Relaxed structures from a DFT study of an N vacancy near the interface of amorphous Al2O3 on amorphous Si3N4

They can include metastable forms and reference structures, such as a clean host or a free molecule. Learned potentials proposed many of the starting structures, and made any amorphous part.

A periodic cell (Al52N71O78Si54, charge +3), relaxed in r2SCAN:
255
Lattice="11 0 0 0 11 0 0 0 22.616" pbc="T T T"
Si 0.799 3.297 0.106
O 6.36 2.787 0.172
Si 0.88 6.258 0.232
Si 5.78 1.171 0.285
O 10.987 4.814 0.31
N 4.413 4.902 0.309
N 10.998 10.332 0.274
N 10.715 1.992 0.483
O 0.039 7.604 0.475
Al 1.969 9.939 0.553
Si 10.101 8.935 0.684
Si 5.886 4.33 0.807
O 8.558 0.626 1.008
N 2.233 3.287 0.982
Si 3.138 1.796 1.1
Al 8.963 2.366 1.128
N 1.968 0.621 1.184
N 2.156 6.099 1.28
Si 3.097 4.684 1.41
Si 3.281 7.397 1.403
N 6.849 9.234 1.364
Si 0.328 0.644 1.459
N 8.776 6.042 1.647
N 6.099 0.71 1.847
N 2.473 8.804 1.913
Si 7.494 10.759 1.982
N 9.482 9.043 2.229
N 6.4 4.694 2.352
N 4.673 7.056 2.368
N 4.03 1.934 2.543
Si 5.846 8.403 2.52
Si 8.674 7.51 2.61
N 8.827 3.21 2.727
Si 8.126 4.784 2.684
N 3.666 4.553 3.049
N 10.952 0.331 3.092
Si 4.869 0.456 3.076
N 4.809 9.646 3.09
Si 5.074 5.532 3.217
N 7.095 7.512 3.303
Si 3.153 9.362 3.416
Si 9.708 10.169 3.583
N 8.111 10.857 3.607
Si 3.366 2.98 3.754
N 2.853 0.02 3.873
N 1.68 2.549 3.974
N 9.52 7.271 4.021
Si 1.324 0.888 4.07
N 0.356 4.963 4.09
N 8.407 5.039 4.444
Si 8.861 3.176 4.491
N 5.619 0.768 4.552
Si 10.175 5.883 4.683
Si 7.226 6.5 4.713
N 5.692 5.718 4.799
Si 7.229 0.498 4.974
Si 0.712 3.625 4.979
N 2.74 8.838 5.071
N 10.044 9.558 5.151
N 7.673 2.254 5.291
N 4.042 2.842 5.352
N 10.241 2.852 5.506
Si 9.341 8.029 5.579
Si 2.732 10.534 5.586
N 1.168 0.27 5.676
Si 4.908 1.441 5.913
N 7.639 7.551 5.971
N 10.257 6.732 6.202
N 7.219 10.37 6.33
Si 5.196 5.595 6.436
Si 10.879 10.46 6.371
N 1.512 3.78 6.499
Si 2.937 7.878 6.46
N 3.821 0.329 6.607
Si 3.182 3.499 6.697
N 4.628 7.306 6.7
Si 7.178 2.966 6.814
N 9.744 0.559 7.043
N 3.781 5.021 7.056
Si 7.184 8.73 7.085
N 6.058 1.698 7.191
Si 10.043 2.219 7.186
N 1.828 6.789 7.243
N 6.279 4.443 7.254
Si 8.367 10.752 7.548
Si 0.148 6.55 7.579
N 0.433 9.457 7.638
N 8.784 9.056 7.68
N 8.627 2.943 7.815
N 3.176 9.037 7.807
N 3.505 2.575 8.119
Si 0.894 3.961 8.125
Si 3.526 0.879 8.209
Si 4.548 8.06 8.226
Si 2.922 5.893 8.255
N 0.269 2.421 8.461
N 10.703 5.099 8.456
N 6.177 8.486 8.556
Si 10.148 8.902 8.647
Si 1.823 9.693 8.631
N 2.049 0.361 8.809
Si 6.274 1.178 8.835
Si 6.036 4.13 9.034
N 10.601 7.383 8.987
N 7.624 0.106 9.057
N 2.152 4.638 9.074
N 4.775 0.529 9.359
N 3.816 6.946 9.388
Si 8.301 3.311 9.472
N 6.71 2.621 9.579
Si 3.273 3.472 9.595
N 7.506 4.894 9.564
Si 1.191 1.577 9.673
Si 10.62 6.033 9.944
N 4.671 4.364 10.012
N 9.927 9.816 10.02
Si 6.198 8.507 10.293
N 1.611 9.192 10.269
Si 8.401 10.397 10.448
N 2.358 2.479 10.621
Al 3.069 8.167 10.712
N 9.381 3.14 10.796
Si 7.624 5.795 10.905
O 6.286 6.819 10.863
N 4.708 9.157 10.865
Si 4.609 10.901 10.921
N 0.281 0.894 10.966
Al 4.557 5.859 11.05
O 9.269 6.006 11.014
Si 0.324 10.112 10.974
O 0.764 5.973 11.053
N 7.494 9.092 11.21
Si 9.862 1.683 11.579
N 8.672 0.512 11.673
O 3.297 0.132 11.968
O 3.436 6.953 11.969
N 5.719 0.472 12.086
Al 9.303 4.321 12.212
Al 2.667 1.802 12.297
O 7.627 5.054 12.448
O 0.092 9.719 12.493
O 4.964 5.213 12.828
Al 0.988 5.854 12.756
Al 7.374 0.315 12.877
Al 7.297 8.477 12.981
O 4.02 2.794 13.054
O 9.908 2.384 13.189
O 1.982 4.459 13.319
O 10.574 4.816 13.255
Al 4.679 10.291 13.317
Al 5.402 1.801 13.377
Al 4.3 7.294 13.513
O 6.173 7.265 13.546
O 1.449 1.748 13.678
O 1.147 7.242 13.713
Al 9.95 9.719 13.715
Al 0.564 3.388 13.847
O 8.897 8.258 13.797
O 7.127 1.804 13.919
Al 3.669 4.421 13.885
Al 6.497 5.509 13.852
O 6.639 9.87 13.9
O 3.948 8.908 13.962
O 8.771 10.917 14.237
O 4.614 0.619 14.462
Al 8.841 1.751 14.73
O 3.775 6.187 14.797
Al 1.01 0.533 14.941
O 0.207 9.845 14.998
Al 0.897 8.198 15.053
O 6.017 4.292 15.205
O 7.895 5.958 15.159
Al 8.865 7.399 15.38
Al 7.467 10.223 15.531
O 8.794 3.36 15.584
O 0.561 3.691 15.639
O 3.434 3.674 15.593
O 10.534 1.32 15.668
O 2.414 0.074 15.859
O 10.56 7.294 15.988
Al 4.223 0.226 16.119
Al 7.543 4.527 16.222
O 2.192 8.283 16.237
Al 3.161 6.804 16.29
O 8.192 8.771 16.349
O 8.189 0.759 16.429
Al 4.972 3.421 16.439
Al 2.03 3.876 16.601
O 6.024 10.556 16.555
Al 10.161 3.386 16.686
O 4.901 1.712 16.83
O 1.892 5.65 16.862
Al 9.927 0.616 17.207
Al 6.627 1.261 17.224
Al 0.213 6.164 17.165
Al 2.168 9.839 17.229
O 6.881 3.068 17.335
O 9.85 5.022 17.454
O 4.305 6.765 17.64
O 3.851 10.196 17.608
O 0.804 0.261 17.842
O 6.932 5.51 17.753
O 9.834 2.224 18.062
O 1.613 3.025 18.071
O 4.597 4.035 18.092
Al 8.232 8.885 18.203
O 9.551 10.184 18.237
Al 5.973 6.859 18.33
O 6.419 8.544 18.339
Al 5.412 10.049 18.416
O 1.401 9.004 18.613
Al 6.364 4.061 18.745
O 6.637 0.472 18.848
O 0.426 6.357 18.935
O 8.89 7.388 18.898
Al 1.466 1.532 18.971
Al 3.702 6.096 19.201
Al 0.117 10.072 19.182
Al 9.599 5.734 19.283
Al 9.368 2.841 19.645
Al 3.91 3.22 19.57
O 3.132 1.568 19.718
O 7.918 3.867 19.738
O 2.857 4.685 19.805
O 10.412 4.225 19.864
O 5.343 6.081 19.907
Al 1.235 7.699 19.882
O 3.058 7.559 19.952
O 4.69 10.077 20.095
O 0.491 0.574 20.236
O 5.603 3.262 20.236
Al 1.106 4.702 20.202
O 8.021 9.494 20.215
Al 7.59 0.201 20.293
O 10.814 8.734 20.415
O 8.987 1.326 20.632
Al 9.176 8.054 20.631
Al 3.671 0.316 20.924
Al 4.056 8.649 21.048
O 9.217 6.267 21.059
O 1.185 3.193 21.164
O 1.174 6.253 21.233
Al 7.086 3.643 21.312
O 5.887 8.05 21.472
O 2.786 9.868 21.61
Al 10.451 0.731 21.659
O 6.632 0.169 21.806
Al 5.244 6.34 21.824
O 6.727 5.211 22.18
Al 7.036 9.175 22.188
O 8.82 8.636 22.305
N 4.18 1.27 22.41
O 8.646 3.606 22.384
O 3.812 7.513 22.445
Al 9.107 5.344 22.596

A periodic cell (Al52N71O78Si54, charge +1), relaxed in r2SCAN:
255
Lattice="11 0 0 0 11 0 0 0 22.616" pbc="T T T"
O 6.371 2.78 0.09
Si 0.839 3.295 0.078
Si 5.819 1.171 0.258
N 4.492 4.906 0.265
Si 0.857 6.203 0.261
N 0.1 10.279 0.335
O 0.066 4.75 0.373
N 10.806 1.948 0.476
O 0.06 7.575 0.553
Al 2.02 9.904 0.621
Si 5.974 4.313 0.723
Si 10.141 8.915 0.693
N 2.309 3.256 0.92
O 8.62 0.621 1.052
Si 3.18 1.769 1.099
Al 9.048 2.361 1.089
N 2.019 0.593 1.249
N 2.205 6.07 1.25
Si 3.161 4.663 1.343
N 6.872 9.233 1.314
Si 3.317 7.362 1.403
Si 0.37 0.625 1.485
N 8.785 6.042 1.655
N 6.149 0.723 1.832
N 2.506 8.753 1.959
Si 7.533 10.751 1.96
N 9.497 9.038 2.236
N 6.443 4.65 2.313
N 4.718 7.04 2.366
Si 5.877 8.404 2.478
N 4.06 1.908 2.554
Si 8.688 7.506 2.603
N 8.88 3.184 2.727
Si 8.166 4.754 2.666
N 3.71 4.527 3.007
N 10.964 0.324 3.115
Si 4.934 0.457 3.051
N 4.844 9.651 3.073
Si 5.123 5.499 3.174
N 7.114 7.53 3.304
Si 3.193 9.356 3.422
Si 9.719 10.16 3.581
N 8.118 10.831 3.614
Si 3.389 2.972 3.734
N 2.852 0 3.889
N 1.7 2.543 3.975
N 9.523 7.255 4.024
Si 1.341 0.878 4.072
N 0.383 4.963 4.112
N 8.432 5.02 4.439
Si 8.881 3.153 4.479
N 5.637 0.754 4.555
Si 10.18 5.865 4.683
Si 7.247 6.495 4.693
N 5.719 5.694 4.78
Si 7.245 0.477 4.971
Si 0.73 3.613 4.981
N 2.773 8.832 5.082
N 10.057 9.547 5.156
N 7.694 2.236 5.295
N 4.05 2.83 5.351
N 10.257 2.839 5.511
Si 9.356 8.015 5.573
Si 2.738 10.527 5.586
N 1.179 0.277 5.691
Si 4.916 1.427 5.907
N 7.654 7.531 5.972
N 10.272 6.724 6.203
N 7.228 10.351 6.336
Si 5.216 5.576 6.417
Si 10.889 10.459 6.368
N 1.52 3.769 6.51
Si 2.963 7.869 6.459
N 3.831 0.318 6.612
Si 3.19 3.486 6.695
N 4.65 7.29 6.702
Si 7.19 2.949 6.813
N 9.747 0.548 7.05
N 3.802 5.004 7.05
Si 7.197 8.708 7.085
N 6.065 1.683 7.191
Si 10.048 2.209 7.185
N 1.855 6.77 7.222
N 6.294 4.427 7.255
Si 0.177 6.54 7.57
N 0.447 9.467 7.639
Si 8.373 10.733 7.553
N 8.794 9.038 7.687
N 8.632 2.926 7.824
N 3.19 9.02 7.821
N 3.51 2.566 8.123
Si 0.888 3.963 8.133
Si 3.537 0.871 8.212
Si 2.94 5.879 8.245
Si 4.564 8.042 8.231
N 0.269 2.417 8.467
N 10.695 5.101 8.459
N 6.193 8.465 8.561
Si 10.167 8.891 8.639
Si 1.834 9.685 8.636
N 2.06 0.354 8.816
Si 6.277 1.16 8.834
Si 6.043 4.115 9.039
N 10.692 7.396 8.97
N 7.626 0.087 9.059
N 2.158 4.636 9.07
N 4.778 0.518 9.366
N 3.826 6.928 9.386
Si 8.297 3.299 9.479
N 6.71 2.601 9.581
Si 3.271 3.466 9.595
N 7.51 4.87 9.579
Si 1.193 1.569 9.671
Si 10.585 6.06 9.948
N 4.673 4.349 10.013
N 9.921 9.788 10.021
Si 6.196 8.483 10.301
N 1.615 9.188 10.278
Si 8.391 10.364 10.45
N 2.345 2.479 10.621
Al 3.074 8.154 10.708
N 9.36 3.122 10.813
N 4.703 9.146 10.847
Si 7.665 5.795 10.904
O 9.22 6.23 10.931
O 6.292 6.796 10.864
Si 4.598 10.89 10.932
N 0.272 0.875 10.954
Si 0.315 10.089 10.978
Al 4.569 5.846 11.053
O 0.723 5.941 11.061
N 7.474 9.089 11.225
Si 9.846 1.644 11.554
N 8.659 0.483 11.671
O 3.278 0.137 11.955
O 3.434 6.942 11.961
N 5.7 0.474 12.099
Al 2.646 1.8 12.3
Al 9.211 4.054 12.407
O 7.652 5.02 12.439
O 0.05 9.72 12.494
O 4.959 5.204 12.817
Al 0.905 5.837 12.765
Al 7.359 0.323 12.888
O 3.988 2.804 13.046
Al 7.282 8.484 12.999
O 9.821 2.378 13.183
O 1.948 4.474 13.343
O 10.524 4.768 13.264
Al 5.375 1.819 13.387
Al 4.696 10.302 13.359
Al 4.285 7.297 13.506
O 6.154 7.262 13.529
O 1.403 1.747 13.671
O 1.055 7.23 13.715
Al 9.917 9.726 13.731
Al 6.495 5.508 13.837
O 8.866 8.272 13.827
O 7.108 1.826 13.9
Al 0.568 3.396 13.899
Al 3.649 4.436 13.893
O 3.927 8.912 13.924
O 6.598 9.875 13.913
O 8.722 10.916 14.243
O 4.577 0.649 14.472
Al 8.79 1.724 14.806
O 3.748 6.197 14.784
Al 0.978 0.526 14.957
O 0.184 9.84 14.989
O 7.891 5.962 15.104
Al 0.828 8.178 15.07
O 5.993 4.289 15.158
Al 8.813 7.423 15.429
O 8.75 3.368 15.582
O 3.402 3.693 15.585
Al 7.411 10.243 15.575
O 10.484 1.273 15.652
O 0.509 3.636 15.68
O 2.394 0.091 15.861
O 10.507 7.317 16.036
Al 4.209 0.282 16.152
Al 7.502 4.572 16.22
O 2.176 8.313 16.177
Al 3.076 6.802 16.267
O 8.138 0.806 16.433
O 8.128 8.792 16.38
Al 4.951 3.488 16.455
O 5.964 10.613 16.541
Al 1.996 3.893 16.61
Al 10.081 3.431 16.743
O 4.884 1.779 16.849
O 1.783 5.665 16.779
Al 9.928 0.631 17.242
Al 2.165 9.828 17.219
Al 6.607 1.353 17.294
Al 0.117 6.186 17.256
O 6.82 3.195 17.384
O 9.738 5.056 17.45
O 6.769 5.668 17.553
O 4.172 6.855 17.64
O 3.819 10.256 17.637
O 0.782 0.3 17.858
O 4.497 4.168 18.05
O 9.785 2.234 18.068
O 1.655 3.017 18.073
Al 5.857 6.969 18.245
O 9.579 10.161 18.206
O 6.364 8.611 18.336
Al 8.188 8.934 18.294
Al 5.392 10.115 18.46
O 1.377 8.962 18.561
O 6.64 0.445 18.836
Al 6.26 4.335 18.758
O 8.855 7.388 18.916
Al 1.565 1.525 18.98
O 0.518 6.288 18.965
Al 3.636 6.117 19.209
Al 0.154 10.079 19.183
Al 9.213 5.592 19.39
Al 3.881 3.288 19.541
O 3.227 1.611 19.697
O 7.785 4.519 19.689
Al 9.256 2.674 19.753
O 2.791 4.715 19.821
O 5.326 6.102 19.826
O 10.272 4.174 19.859
Al 1.225 7.672 19.901
O 3.049 7.584 20.002
O 4.655 10.096 20.112
O 5.565 3.357 20.153
Al 0.975 4.743 20.163
O 8.007 9.551 20.204
O 0.923 0.42 20.295
Al 7.698 0.444 20.308
O 10.84 8.753 20.418
O 9.45 0.947 20.555
Al 9.198 8.089 20.622
Al 3.629 0.322 20.931
O 1.142 3.189 21.111
Al 7.188 3.347 21.062
O 9.208 6.341 21.117
Al 4.08 8.658 21.078
O 1.131 6.259 21.263
O 5.925 8.065 21.429
Al 10.787 0.634 21.638
O 2.842 9.847 21.697
O 6.686 0.168 21.81
Al 5.314 6.354 21.795
Al 7.079 9.251 22.091
O 6.831 5.27 22.2
O 8.868 8.693 22.295
N 4.206 1.236 22.419
O 8.663 3.613 22.424
Al 8.735 5.409 22.537
O 3.889 7.512 22.469

A periodic cell (Al52N71O78Si54, charge -2, net moment 1 μB), relaxed in r2SCAN:
255
Lattice="11 0 0 0 11 0 0 0 22.616" pbc="T T T"
Si 5.919 1.046 0.008
O 0.115 4.688 0.227
Si 0.852 6.174 0.162
N 4.477 5.046 0.259
N 10.798 1.926 0.417
N 0.117 10.225 0.432
O 0.016 7.52 0.505
Si 6.018 4.418 0.612
Si 10.128 8.873 0.698
Al 2.006 9.883 0.717
N 2.355 3.221 0.76
Si 3.219 1.716 1.042
O 8.678 0.582 1.082
Al 9.031 2.355 1.089
N 2.163 6.05 1.212
N 1.999 0.598 1.303
Si 3.164 4.655 1.26
Si 3.276 7.34 1.449
N 6.888 9.149 1.387
Si 0.349 0.626 1.511
N 6.16 0.683 1.702
N 8.836 6.024 1.686
Si 7.534 10.728 1.935
N 2.452 8.713 2.038
N 9.489 9.002 2.247
N 6.429 4.7 2.311
N 4.051 1.866 2.535
N 4.659 7.039 2.453
Si 5.843 8.372 2.535
Si 8.135 4.742 2.65
Si 8.662 7.482 2.619
N 8.867 3.169 2.743
Si 5.005 0.471 2.963
N 3.681 4.486 2.952
N 10.922 0.332 3.142
N 4.825 9.666 3.07
Si 5.102 5.461 3.158
N 7.092 7.499 3.342
Si 3.175 9.366 3.444
Si 9.694 10.142 3.579
N 8.096 10.819 3.608
Si 3.37 2.94 3.693
N 2.786 10.983 3.921
N 1.671 2.529 3.955
N 9.505 7.248 4.045
Si 1.307 0.863 4.09
N 0.367 4.971 4.145
N 5.641 0.769 4.512
Si 8.862 3.151 4.484
N 8.416 5.004 4.454
Si 10.139 5.85 4.698
Si 7.21 6.45 4.71
N 5.686 5.646 4.791
Si 7.236 0.48 4.961
Si 0.713 3.597 4.97
N 2.742 8.825 5.09
N 10.018 9.536 5.168
N 7.68 2.241 5.319
N 4.03 2.809 5.323
N 10.241 2.828 5.516
Si 9.31 8.002 5.582
Si 2.704 10.518 5.605
N 1.144 0.277 5.73
Si 4.908 1.416 5.878
N 7.604 7.515 5.982
N 10.203 6.702 6.232
N 7.193 10.354 6.327
Si 5.187 5.573 6.42
Si 10.848 10.447 6.381
N 1.516 3.726 6.49
Si 2.908 7.852 6.45
N 3.832 0.305 6.608
Si 3.183 3.458 6.674
N 4.591 7.276 6.691
Si 7.173 2.976 6.836
N 3.769 4.986 7.025
N 9.707 0.545 7.053
Si 7.147 8.707 7.079
N 6.038 1.709 7.189
Si 10.022 2.205 7.194
N 1.796 6.753 7.216
N 6.295 4.475 7.294
Si 0.121 6.517 7.586
N 0.392 9.433 7.648
Si 8.331 10.735 7.551
N 8.74 9.035 7.694
N 8.627 2.968 7.837
N 3.133 9.017 7.792
N 3.486 2.547 8.11
Si 0.905 3.912 8.105
Si 3.535 0.856 8.215
Si 2.905 5.861 8.219
Si 4.501 8.04 8.214
N 0.264 2.384 8.463
N 10.735 5.063 8.461
N 6.121 8.489 8.526
Si 1.792 9.674 8.627
Si 10.109 8.856 8.653
N 2.052 0.338 8.819
Si 6.257 1.212 8.843
N 7.599 0.131 9.045
N 2.154 4.604 9.043
N 10.571 7.336 9.01
Si 6.074 4.198 9.09
N 4.773 0.555 9.393
N 3.746 6.923 9.352
Si 8.31 3.355 9.512
N 6.718 2.659 9.575
Si 3.269 3.448 9.584
Si 1.183 1.55 9.692
N 7.521 4.953 9.691
N 4.652 4.348 10.003
Si 10.719 5.976 9.969
N 9.88 9.807 9.994
N 1.559 9.152 10.248
Si 6.105 8.472 10.273
Si 8.348 10.383 10.426
N 2.325 2.492 10.63
Al 3.012 8.121 10.704
N 9.384 3.064 10.809
O 6.088 6.82 10.783
N 4.615 9.148 10.803
N 0.268 0.848 10.974
Al 4.535 5.837 11.04
O 9.455 5.775 11.038
O 0.917 5.995 11.039
Si 7.717 5.994 11.003
Si 0.28 10.071 10.955
Si 4.544 10.878 10.952
N 7.403 9.114 11.142
Si 9.846 1.63 11.612
N 8.647 0.464 11.675
O 3.2 0.165 11.865
O 3.402 6.916 11.957
N 5.67 0.4 12.137
Al 9.321 4.293 12.185
Al 2.657 1.792 12.315
O 0.008 9.597 12.432
O 7.66 4.987 12.463
O 4.939 5.197 12.812
Al 1.046 5.789 12.761
Al 7.364 0.26 12.888
Al 7.385 8.323 12.862
O 4.026 2.755 13.093
O 9.922 2.289 13.218
O 10.632 4.724 13.225
Al 5.36 1.717 13.447
O 2.02 4.394 13.363
Al 4.862 10.156 13.43
Al 4.328 7.202 13.479
O 6.181 7.216 13.512
O 1.474 1.688 13.731
O 1.172 7.181 13.721
Al 9.96 9.702 13.729
Al 6.519 5.457 13.808
O 8.934 8.228 13.785
O 6.685 9.766 13.848
O 7.091 1.72 13.948
Al 0.579 3.319 13.892
O 3.962 8.82 13.92
Al 3.709 4.375 13.962
O 8.773 10.885 14.253
O 4.491 0.527 14.471
Al 8.836 1.707 14.818
O 3.812 6.138 14.797
O 0.298 9.84 14.904
Al 0.893 8.175 15.032
Al 1.02 0.52 15.055
O 5.954 4.238 15.135
O 7.891 5.925 15.091
Al 8.835 7.379 15.38
O 8.758 3.384 15.54
Al 7.505 10.227 15.532
O 10.528 1.241 15.727
O 0.54 3.558 15.677
O 3.402 3.647 15.679
O 10.542 7.36 15.96
O 2.353 0.107 16.122
Al 4.273 0.218 16.188
Al 7.46 4.529 16.188
Al 3.104 6.746 16.247
O 2.199 8.26 16.21
O 8.132 8.733 16.309
O 8.192 0.83 16.431
O 6.056 10.667 16.395
Al 4.968 3.429 16.535
O 1.761 5.664 16.607
Al 10.081 3.52 16.7
Al 1.966 3.907 16.668
O 4.876 1.716 16.896
Al 0.177 6.268 17.198
Al 6.633 1.273 17.276
Al 2.347 9.696 17.274
Al 9.912 0.775 17.359
O 6.788 3.157 17.36
O 9.831 5.142 17.381
O 6.754 5.639 17.506
O 4.148 6.813 17.649
O 4.018 10.041 17.553
O 9.572 2.437 18.024
O 9.619 10.131 18.017
O 4.54 4.138 18.116
Al 5.857 6.944 18.195
Al 8.256 8.896 18.189
O 0.5 0.764 18.337
O 1.46 3.401 18.286
O 6.384 8.576 18.271
O 1.385 9.237 18.632
Al 5.434 10.06 18.623
O 6.722 0.341 18.824
Al 6.308 4.328 18.814
O 0.803 6.402 18.83
O 9.032 7.379 18.771
Al 9.229 5.703 19.335
Al 3.69 6.16 19.277
Al 10.995 10.25 19.277
Al 1.444 1.903 19.387
O 7.936 4.494 19.476
Al 9.084 3.135 19.571
O 3.233 1.766 19.656
Al 4.005 3.333 19.656
O 10.333 4.377 19.832
O 5.405 6.104 19.793
Al 1.083 4.776 19.93
Al 1.294 7.779 19.884
O 2.929 4.758 19.968
O 3.109 7.652 20.01
O 8.087 9.369 19.986
O 4.461 10.184 20.104
O 5.675 3.348 20.216
Al 7.909 0.202 20.29
O 9.789 0.221 20.434
O 10.884 8.747 20.413
O 8.075 2.03 20.453
Al 9.241 8.109 20.568
O 1.365 0.534 20.685
Al 3.279 0.347 20.917
O 1.098 3.118 20.918
O 9.136 6.383 21.067
Al 4.06 8.745 21.138
O 1.14 6.282 21.175
O 5.83 8.157 21.346
Al 6.881 2.905 21.59
Al 10.913 0.504 21.692
O 6.781 10.79 21.711
O 2.773 9.758 21.799
Al 5.278 6.478 21.859
Al 7.048 9.099 22.194
O 8.864 8.711 22.261
N 4.189 1.109 22.382
O 6.822 5.799 22.406
O 8.534 3.658 22.531
Al 8.593 5.496 22.522
Si 0.862 3.243 22.558
O 3.909 7.594 22.557
